Relaxed surfaces of Cs4Ta7Se14 (P-6)

Miller indices refer to the conventional cell with roughly a = 9.3 Å, c = 18.2 Å. A slab's termination, or an adsorbate's site, needn't be the most stable one. Unless it was free, the lattice is the bulk crystal's, which may come from another functional.

A (0001) slab with Cs2Se14Ta7 beyond the crystal's formula (10 Cs, 42 Se and 21 Ta atoms), relaxed in r2SCAN:
73
Lattice="9.3245 0 0 -4.6623 8.0753 0 0 0 43.6857" pbc="T T F"
Cs 4.01 6.182 8.411
Se 5.999 1.125 11.097
Se 2.644 2.304 11.098
Se -0.683 3.431 11.109
Se 5.338 4.584 11.123
Se 1.982 5.761 11.128
Se -1.356 6.92 11.095
Se 0.011 0.012 11.159
Ta 4.645 2.637 12.716
Ta 1.304 3.827 12.731
Ta -1.97 4.998 12.729
Ta 0.622 7.304 12.73
Ta 2.028 0.392 12.759
Ta 7.964 1.529 12.761
Ta 4.004 6.14 12.754
Se 5.354 4.562 14.342
Se 5.95 1.121 14.376
Se 2.662 2.346 14.373
Se -0.676 3.444 14.386
Se 1.991 5.766 14.361
Se -1.348 6.907 14.392
Se -4.657 8.065 14.414
Cs 2.383 0.642 17.314
Cs 7.587 1.7 17.312
Cs 0.015 5.37 17.28
Cs 4.052 5.655 17.294
Se 5.953 1.112 20.224
Se 2.681 2.357 20.224
Se -0.631 3.437 20.215
Se 5.395 4.569 20.222
Se 2.011 5.778 20.215
Se -1.336 6.894 20.215
Se -4.648 8.06 20.173
Ta 3.955 0.756 21.843
Ta 0.687 1.882 21.843
Ta 6.701 3.017 21.843
Ta 3.373 4.264 21.843
Ta 0.015 5.37 21.843
Ta -3.341 6.53 21.843
Ta 2.697 7.697 21.843
Se 5.953 1.112 23.462
Se 2.681 2.357 23.462
Se -0.631 3.437 23.471
Se 5.395 4.569 23.463
Se 2.011 5.778 23.471
Se -1.336 6.894 23.471
Se -4.648 8.06 23.513
Cs 2.383 0.642 26.372
Cs 7.587 1.7 26.374
Cs 0.015 5.37 26.405
Cs 4.052 5.655 26.392
Se 5.95 1.121 29.309
Se 2.662 2.346 29.312
Se -0.676 3.444 29.299
Se 5.354 4.562 29.344
Se 1.991 5.766 29.325
Se -1.348 6.907 29.294
Se -4.657 8.065 29.271
Ta 2.028 0.392 30.927
Ta 7.964 1.529 30.924
Ta 4.004 6.14 30.932
Ta 4.645 2.637 30.97
Ta 1.304 3.827 30.955
Ta -1.97 4.998 30.957
Ta 0.622 7.304 30.955
Se 0.011 0.012 32.527
Se 5.999 1.125 32.588
Se 2.644 2.304 32.588
Se -0.683 3.431 32.576
Se 5.338 4.584 32.563
Se 1.982 5.761 32.558
Se -1.356 6.92 32.591
Cs 4.01 6.182 35.275

A (0001) slab with Cs2Se28Ta14 beyond the crystal's formula (18 Cs, 84 Se and 42 Ta atoms), relaxed in r2SCAN:
144
Lattice="9.3245 0 0 0 16.1505 0 0 0 43.6857" pbc="T T F"
Cs 3.31 9.641 8.315
Se 5.995 1.138 11.076
Se 2.634 2.317 11.117
Se 8.653 3.44 11.081
Se 5.32 4.631 11.123
Se 2.016 5.771 11.072
Se 7.969 6.946 11.131
Se 4.679 8.058 11.121
Se 1.311 9.229 11.133
Se 7.315 10.381 11.077
Se 3.99 11.548 11.141
Se 0.675 12.694 11.073
Se 6.665 13.862 11.13
Se 3.317 15.006 11.074
Se 9.306 0.01 11.163
Ta 2.029 0.356 12.738
Ta 7.935 1.571 12.742
Ta 4.679 2.655 12.699
Ta 1.29 3.903 12.71
Ta 7.366 4.967 12.715
Ta 0.685 7.245 12.723
Ta 9.274 10.819 12.712
Ta 6.034 11.903 12.728
Ta 2.634 13.132 12.724
Ta 8.701 14.177 12.745
Ta 5.279 15.406 12.716
Ta 3.965 6.173 12.75
Ta 6.637 8.516 12.759
Ta 3.351 9.57 12.752
Se 2.652 2.359 14.331
Se 5.35 4.591 14.336
Se 1.278 9.222 14.325
Se 3.991 11.545 14.343
Se 9.313 0.008 14.393
Se 5.945 1.138 14.381
Se 8.662 3.451 14.391
Se 1.999 5.766 14.4
Se 7.976 6.928 14.357
Se 4.661 8.069 14.438
Se 7.336 10.427 14.396
Se 0.704 12.656 14.389
Se 6.657 13.867 14.354
Se 3.323 14.999 14.402
Cs 2.384 0.68 17.297
Cs 7.576 1.722 17.317
Cs 9.306 5.398 17.283
Cs 4.045 5.665 17.306
Cs 7.008 8.717 17.32
Cs 2.864 9.826 17.284
Cs 4.671 13.44 17.277
Cs 8.698 13.794 17.309
Se 9.322 0 20.174
Se 5.933 1.124 20.222
Se 2.662 2.37 20.225
Se 8.675 3.453 20.214
Se 5.377 4.582 20.226
Se 1.991 5.792 20.212
Se 7.968 6.909 20.218
Se 4.653 8.076 20.169
Se 1.273 9.199 20.224
Se 7.322 10.446 20.222
Se 4.011 11.524 20.216
Se 0.713 12.657 20.221
Se 6.653 13.866 20.217
Se 3.305 14.983 20.211
Ta 3.936 0.767 21.843
Ta 0.667 1.899 21.843
Ta 6.685 3.026 21.843
Ta 3.351 4.28 21.843
Ta 9.323 5.382 21.843
Ta 5.958 6.548 21.843
Ta 2.679 7.707 21.843
Ta 8.597 8.849 21.843
Ta 5.331 9.967 21.843
Ta 2.017 11.106 21.843
Ta 8.017 12.35 21.843
Ta 4.653 13.461 21.843
Ta 1.303 14.617 21.843
Ta 7.34 15.787 21.843
Se 9.322 0 23.512
Se 5.933 1.124 23.463
Se 2.662 2.37 23.461
Se 8.675 3.453 23.472
Se 5.377 4.582 23.46
Se 1.991 5.792 23.474
Se 7.968 6.909 23.468
Se 4.653 8.076 23.517
Se 1.273 9.199 23.462
Se 7.322 10.446 23.464
Se 4.011 11.524 23.47
Se 0.713 12.657 23.465
Se 6.653 13.866 23.469
Se 3.305 14.983 23.474
Cs 2.384 0.68 26.388
Cs 7.576 1.722 26.369
Cs 9.306 5.398 26.403
Cs 4.045 5.665 26.38
Cs 7.008 8.717 26.365
Cs 2.864 9.826 26.401
Cs 4.671 13.44 26.409
Cs 8.698 13.794 26.376
Se 4.661 8.069 29.247
Se 9.313 0.008 29.293
Se 5.945 1.138 29.305
Se 8.662 3.451 29.295
Se 5.35 4.591 29.35
Se 1.999 5.766 29.286
Se 7.976 6.928 29.329
Se 7.336 10.427 29.29
Se 3.991 11.545 29.343
Se 0.704 12.656 29.297
Se 6.657 13.867 29.331
Se 3.323 14.999 29.284
Se 2.652 2.359 29.355
Se 1.278 9.222 29.36
Ta 2.029 0.356 30.947
Ta 7.935 1.571 30.944
Ta 3.965 6.173 30.935
Ta 6.637 8.516 30.927
Ta 3.351 9.57 30.934
Ta 8.701 14.177 30.94
Ta 4.679 2.655 30.987
Ta 1.29 3.903 30.975
Ta 7.366 4.967 30.97
Ta 0.685 7.245 30.963
Ta 9.274 10.819 30.973
Ta 6.034 11.903 30.958
Ta 2.634 13.132 30.962
Ta 5.279 15.406 30.97
Se 9.306 0.01 32.522
Se 3.99 11.548 32.544
Se 5.995 1.138 32.61
Se 2.634 2.317 32.569
Se 8.653 3.44 32.605
Se 5.32 4.631 32.563
Se 2.016 5.771 32.613
Se 7.969 6.946 32.554
Se 4.679 8.058 32.564
Se 1.311 9.229 32.553
Se 7.315 10.381 32.609
Se 0.675 12.694 32.613
Se 6.665 13.862 32.556
Se 3.317 15.006 32.612
Cs 3.31 9.641 35.371

A (0001) slab with Se14Ta7 beyond the crystal's formula (8 Cs, 42 Se and 21 Ta atoms), relaxed in r2SCAN:
71
Lattice="9.3245 0 0 -4.6623 8.0753 0 0 0 37.896" pbc="T T F"
Se 0 0 8.233
Se 6.002 1.137 8.215
Se 2.646 2.309 8.215
Se -0.684 3.44 8.212
Se 5.339 4.629 8.215
Se 2.026 5.763 8.212
Se -1.341 6.948 8.212
Ta 4.662 2.692 9.801
Ta 1.303 3.863 9.823
Ta -1.968 5.016 9.823
Ta 0.665 7.272 9.823
Ta 1.978 0.39 9.855
Ta 7.998 1.518 9.855
Ta 4.011 6.167 9.855
Se 0 0 11.548
Se 5.95 1.133 11.459
Se 2.668 2.356 11.459
Se -0.675 3.454 11.486
Se 5.368 4.586 11.459
Se 2.008 5.764 11.486
Se -1.334 6.932 11.486
Cs 2.38 0.667 14.409
Cs 7.557 1.727 14.409
Cs 0 5.384 14.38
Cs 4.05 5.681 14.409
Se 0 0 17.278
Se 5.939 1.124 17.329
Se 2.666 2.37 17.329
Se -0.644 3.451 17.32
Se 5.381 4.581 17.329
Se 1.996 5.792 17.32
Se -1.351 6.908 17.32
Ta 3.94 0.769 18.948
Ta 0.673 1.896 18.948
Ta 6.688 3.028 18.948
Ta 3.358 4.278 18.948
Ta 0 5.384 18.948
Ta -3.357 6.544 18.948
Ta 2.683 7.71 18.948
Se 0 0 20.618
Se 5.939 1.124 20.567
Se 2.666 2.37 20.567
Se -0.644 3.451 20.576
Se 5.381 4.581 20.567
Se 1.996 5.792 20.576
Se -1.351 6.908 20.576
Cs 2.38 0.667 23.487
Cs 7.557 1.727 23.487
Cs 0 5.384 23.516
Cs 4.05 5.681 23.487
Se 0 0 26.348
Se 5.95 1.133 26.437
Se 2.668 2.356 26.437
Se -0.675 3.454 26.41
Se 5.368 4.586 26.437
Se 2.008 5.764 26.41
Se -1.334 6.932 26.41
Ta 1.978 0.39 28.041
Ta 7.998 1.518 28.041
Ta 4.011 6.167 28.041
Ta 4.662 2.692 28.095
Ta 1.303 3.863 28.073
Ta -1.968 5.016 28.073
Ta 0.665 7.272 28.073
Se 0 0 29.663
Se 6.002 1.137 29.681
Se 2.646 2.309 29.681
Se -0.684 3.44 29.684
Se 5.339 4.629 29.681
Se 2.026 5.763 29.684
Se -1.341 6.948 29.684

A (0001) slab with Cs2Se14Ta7 beyond the crystal's formula (22 Cs, 84 Se and 42 Ta atoms), relaxed in r2SCAN:
148
Lattice="9.3245 0 0 0 16.1505 0 0 0 43.7098" pbc="T T F"
Cs 1.316 3.992 8.504
Cs 7.849 12.078 8.499
Cs 2.907 13.194 8.547
Se 6.023 1.129 11.119
Se 2.705 2.302 11.116
Se 5.392 4.608 11.099
Se 8.019 6.903 11.103
Se 1.354 9.195 11.089
Se 4.075 11.477 11.112
Se 0.714 12.657 11.105
Se 6.667 13.864 11.089
Se 0.027 16.138 11.072
Se 8.685 3.432 11.158
Se 2.067 5.797 11.179
Se 4.706 8.047 11.161
Se 7.34 10.319 11.17
Se 3.374 15.027 11.162
Ta 6.663 3.046 12.747
Ta 3.44 4.208 12.748
Ta 2.072 11.068 12.729
Ta 8.002 12.327 12.727
Ta 4.707 13.42 12.746
Ta 1.327 14.638 12.739
Ta 7.392 15.757 12.741
Ta 4.018 0.804 12.765
Ta 0.713 1.846 12.751
Ta 0.01 5.41 12.753
Ta 6.05 6.503 12.766
Ta 2.698 7.75 12.782
Ta 8.711 8.783 12.757
Ta 5.335 9.966 12.795
Se 0.736 12.641 14.315
Se 6.007 1.112 14.38
Se 2.691 2.345 14.385
Se 8.708 3.434 14.36
Se 5.41 4.572 14.402
Se 2.049 5.757 14.368
Se 8.028 6.899 14.419
Se 4.709 8.042 14.449
Se 1.322 9.221 14.408
Se 7.382 10.409 14.366
Se 4.028 11.531 14.401
Se 6.69 13.842 14.375
Se 3.357 14.976 14.365
Se 0.029 16.124 14.435
Cs 2.413 0.629 17.294
Cs 7.633 1.705 17.295
Cs 0.061 5.347 17.328
Cs 4.086 5.685 17.305
Cs 7.098 8.725 17.298
Cs 3.003 9.759 17.303
Cs 4.711 13.461 17.331
Cs 8.762 13.69 17.272
Se 6.02 1.116 20.234
Se 2.722 2.335 20.23
Se 8.713 3.426 20.226
Se 5.429 4.581 20.231
Se 2.076 5.76 20.226
Se 8.041 6.922 20.222
Se 4.725 8.061 20.201
Se 1.359 9.193 20.23
Se 7.386 10.414 20.234
Se 4.054 11.504 20.222
Se 0.768 12.66 20.234
Se 6.742 13.835 20.221
Se 3.378 15 20.226
Se 0.061 16.134 20.195
Ta 2.043 0.397 21.855
Ta 8.042 1.497 21.855
Ta 4.721 2.68 21.855
Ta 1.377 3.846 21.855
Ta 7.412 4.995 21.855
Ta 4.085 6.134 21.855
Ta 0.72 7.272 21.855
Ta 6.714 8.469 21.855
Ta 3.377 9.58 21.855
Ta 0.065 10.753 21.855
Ta 6.037 11.929 21.855
Ta 2.753 13.067 21.855
Ta 8.745 14.214 21.855
Ta 5.387 15.341 21.855
Se 6.02 1.116 23.476
Se 2.722 2.335 23.48
Se 8.713 3.426 23.484
Se 5.429 4.581 23.478
Se 2.076 5.76 23.483
Se 8.041 6.922 23.488
Se 4.725 8.061 23.508
Se 1.359 9.193 23.479
Se 7.386 10.414 23.476
Se 4.054 11.504 23.488
Se 0.768 12.66 23.476
Se 6.742 13.835 23.489
Se 3.378 15 23.483
Se 0.061 16.134 23.514
Cs 2.413 0.629 26.415
Cs 7.633 1.705 26.415
Cs 0.061 5.347 26.382
Cs 4.086 5.685 26.405
Cs 7.098 8.725 26.412
Cs 3.003 9.759 26.407
Cs 4.711 13.461 26.379
Cs 8.762 13.69 26.438
Se 6.007 1.112 29.33
Se 2.691 2.345 29.325
Se 8.708 3.434 29.35
Se 5.41 4.572 29.308
Se 2.049 5.757 29.342
Se 8.028 6.899 29.291
Se 4.709 8.042 29.261
Se 1.322 9.221 29.302
Se 7.382 10.409 29.344
Se 4.028 11.531 29.309
Se 6.69 13.842 29.335
Se 3.357 14.976 29.344
Se 0.029 16.124 29.274
Se 0.736 12.641 29.395
Ta 4.018 0.804 30.945
Ta 6.05 6.503 30.944
Ta 2.698 7.75 30.928
Ta 5.335 9.966 30.914
Ta 0.713 1.846 30.959
Ta 6.663 3.046 30.963
Ta 3.44 4.208 30.962
Ta 0.01 5.41 30.957
Ta 8.711 8.783 30.953
Ta 2.072 11.068 30.981
Ta 8.002 12.327 30.983
Ta 4.707 13.42 30.964
Ta 1.327 14.638 30.97
Ta 7.392 15.757 30.969
Se 2.067 5.797 32.531
Se 4.706 8.047 32.549
Se 7.34 10.319 32.539
Se 3.374 15.027 32.548
Se 6.023 1.129 32.591
Se 2.705 2.302 32.594
Se 8.685 3.432 32.552
Se 5.392 4.608 32.611
Se 8.019 6.903 32.607
Se 1.354 9.195 32.621
Se 4.075 11.477 32.598
Se 0.714 12.657 32.604
Se 6.667 13.864 32.621
Se 0.027 16.138 32.638
Cs 1.316 3.992 35.206
Cs 7.849 12.078 35.211
Cs 2.907 13.194 35.162

A (0001) slab (12 Cs, 42 Se and 21 Ta atoms), relaxed in r2SCAN:
75
Lattice="9.3245 0 0 -4.6623 8.0753 0 0 0 43.7098" pbc="T T F"
Cs 1.817 0.496 8.546
Cs 0.222 5.275 8.49
Se 5.994 1.146 11.093
Se 2.679 2.38 11.115
Se -0.652 3.434 11.123
Se 5.361 4.631 11.093
Se 2.053 5.805 11.149
Se -1.327 6.921 11.106
Se 9.282 0.003 11.16
Ta 3.995 0.798 12.724
Ta 6.653 3.057 12.728
Ta 0.026 5.389 12.74
Ta 0.694 1.915 12.764
Ta 3.389 4.269 12.755
Ta -3.341 6.545 12.753
Ta 2.65 7.727 12.788
Se 0.01 0.01 14.436
Se 5.941 1.164 14.384
Se 2.691 2.364 14.367
Se -0.656 3.467 14.364
Se 5.393 4.603 14.378
Se 2.005 5.777 14.395
Se -1.32 6.932 14.355
Cs 2.396 0.658 17.281
Cs 7.596 1.716 17.289
Cs -0.008 5.383 17.319
Cs 4.051 5.695 17.294
Se 5.965 1.129 20.231
Se 2.664 2.349 20.232
Se -0.668 3.441 20.224
Se 5.371 4.595 20.234
Se 2.021 5.771 20.223
Se -1.341 6.936 20.224
Se -4.656 8.074 20.197
Ta 1.99 0.407 21.855
Ta 7.984 1.513 21.855
Ta 4.666 2.69 21.855
Ta 1.318 3.862 21.855
Ta -1.969 5.007 21.855
Ta 4.026 6.152 21.855
Ta 0.666 7.282 21.855
Se 5.965 1.129 23.478
Se 2.664 2.349 23.478
Se -0.668 3.441 23.485
Se 5.371 4.595 23.476
Se 2.021 5.771 23.486
Se -1.341 6.936 23.486
Se -4.656 8.074 23.513
Cs 2.396 0.658 26.429
Cs 7.596 1.716 26.421
Cs -0.008 5.383 26.39
Cs 4.051 5.695 26.416
Se 0.01 0.01 29.274
Se 5.941 1.164 29.326
Se 2.691 2.364 29.343
Se -0.656 3.467 29.346
Se 5.393 4.603 29.331
Se 2.005 5.777 29.315
Se -1.32 6.932 29.355
Ta 0.694 1.915 30.946
Ta 2.65 7.727 30.921
Ta 3.995 0.798 30.986
Ta 6.653 3.057 30.982
Ta 3.389 4.269 30.955
Ta 0.026 5.389 30.97
Ta -3.341 6.545 30.957
Se 9.282 0.003 32.549
Se 5.994 1.146 32.617
Se 2.679 2.38 32.595
Se -0.652 3.434 32.587
Se 5.361 4.631 32.616
Se 2.053 5.805 32.561
Se -1.327 6.921 32.603
Cs 1.817 0.496 35.163
Cs 0.222 5.275 35.219

A (0001) slab with Cs2 beyond the crystal's formula (26 Cs, 84 Se and 42 Ta atoms), relaxed in r2SCAN:
152
Lattice="9.3245 0 0 0 16.1505 0 0 0 43.6857" pbc="T T F"
Cs 4.51 2.874 8.425
Cs 6.411 8.711 8.428
Cs 0.147 5.341 8.479
Cs 1.999 11.295 8.491
Cs 7.612 15.559 8.498
Se 6.004 1.194 11.079
Se 2.63 2.367 11.114
Se 8.649 3.465 11.107
Se 5.358 4.711 11.102
Se 2.072 5.833 11.113
Se 7.979 7.005 11.09
Se 1.334 9.252 11.095
Se 7.337 10.472 11.118
Se 4.037 11.576 11.11
Se 0.649 12.797 11.11
Se 6.663 13.869 11.142
Se 3.33 15.065 11.084
Se 0.047 0.071 11.177
Se 4.639 8.129 11.154
Ta 4.672 2.753 12.704
Ta 1.321 3.938 12.73
Ta 7.365 5.056 12.722
Ta 0.67 7.332 12.722
Ta 0.025 10.829 12.718
Ta 2.691 13.134 12.717
Ta 5.319 15.428 12.728
Ta 2.038 0.444 12.774
Ta 7.973 1.577 12.769
Ta 4.028 6.206 12.78
Ta 6.656 8.542 12.755
Ta 3.321 9.673 12.76
Ta 5.989 11.977 12.767
Ta 8.661 14.299 12.781
Se 0.018 0.07 14.438
Se 5.943 1.199 14.358
Se 2.683 2.427 14.355
Se 8.665 3.51 14.374
Se 5.387 4.636 14.359
Se 2.011 5.833 14.386
Se 7.992 6.984 14.363
Se 4.669 8.144 14.432
Se 1.293 9.258 14.353
Se 7.36 10.478 14.371
Se 3.99 11.588 14.385
Se 0.712 12.727 14.356
Se 6.659 13.913 14.394
Se 3.34 15.039 14.379
Cs 2.406 0.718 17.297
Cs 7.569 1.773 17.301
Cs 9.32 5.437 17.274
Cs 4.052 5.73 17.301
Cs 7.032 8.78 17.304
Cs 2.893 9.851 17.303
Cs 4.666 13.498 17.289
Cs 8.718 13.816 17.305
Se 0.004 0.046 20.171
Se 5.942 1.169 20.223
Se 2.668 2.415 20.223
Se 8.682 3.497 20.214
Se 5.383 4.627 20.223
Se 1.997 5.837 20.213
Se 7.974 6.954 20.215
Se 4.663 8.12 20.171
Se 1.278 9.244 20.223
Se 7.33 10.49 20.223
Se 4.019 11.57 20.215
Se 0.721 12.702 20.223
Se 6.661 13.912 20.215
Se 3.313 15.029 20.215
Ta 3.943 0.816 21.843
Ta 0.674 1.941 21.843
Ta 6.689 3.074 21.843
Ta 3.358 4.323 21.843
Ta 0.002 5.429 21.843
Ta 5.968 6.59 21.843
Ta 2.685 7.754 21.843
Ta 8.604 8.891 21.843
Ta 5.337 10.015 21.843
Ta 2.026 11.149 21.843
Ta 8.022 12.397 21.843
Ta 4.664 13.504 21.843
Ta 1.306 14.665 21.843
Ta 7.35 15.831 21.843
Se 0.004 0.046 23.515
Se 5.942 1.169 23.463
Se 2.668 2.415 23.462
Se 8.682 3.497 23.472
Se 5.383 4.627 23.463
Se 1.997 5.837 23.472
Se 7.974 6.954 23.471
Se 4.663 8.12 23.515
Se 1.278 9.244 23.462
Se 7.33 10.49 23.463
Se 4.019 11.57 23.471
Se 0.721 12.702 23.463
Se 6.661 13.912 23.471
Se 3.313 15.029 23.471
Cs 2.406 0.718 26.389
Cs 7.569 1.773 26.385
Cs 9.32 5.437 26.411
Cs 4.052 5.73 26.385
Cs 7.032 8.78 26.381
Cs 2.893 9.851 26.383
Cs 4.666 13.498 26.396
Cs 8.718 13.816 26.38
Se 0.018 0.07 29.248
Se 5.943 1.199 29.328
Se 2.683 2.427 29.33
Se 8.665 3.51 29.311
Se 5.387 4.636 29.327
Se 2.011 5.833 29.3
Se 7.992 6.984 29.323
Se 4.669 8.144 29.254
Se 1.293 9.258 29.332
Se 7.36 10.478 29.314
Se 3.99 11.588 29.301
Se 0.712 12.727 29.329
Se 6.659 13.913 29.291
Se 3.34 15.039 29.307
Ta 2.038 0.444 30.912
Ta 7.973 1.577 30.917
Ta 4.028 6.206 30.906
Ta 6.656 8.542 30.931
Ta 3.321 9.673 30.926
Ta 5.989 11.977 30.919
Ta 8.661 14.299 30.905
Ta 4.672 2.753 30.981
Ta 1.321 3.938 30.956
Ta 7.365 5.056 30.963
Ta 0.67 7.332 30.963
Ta 0.025 10.829 30.967
Ta 2.691 13.134 30.969
Ta 5.319 15.428 30.958
Se 0.047 0.071 32.509
Se 4.639 8.129 32.532
Se 6.663 13.869 32.544
Se 6.004 1.194 32.607
Se 2.63 2.367 32.572
Se 8.649 3.465 32.578
Se 5.358 4.711 32.584
Se 2.072 5.833 32.573
Se 7.979 7.005 32.596
Se 1.334 9.252 32.591
Se 7.337 10.472 32.568
Se 4.037 11.576 32.576
Se 0.649 12.797 32.575
Se 3.33 15.065 32.602
Cs 0.147 5.341 35.207
Cs 1.999 11.295 35.194
Cs 7.612 15.559 35.187
Cs 4.51 2.874 35.26
Cs 6.411 8.711 35.258
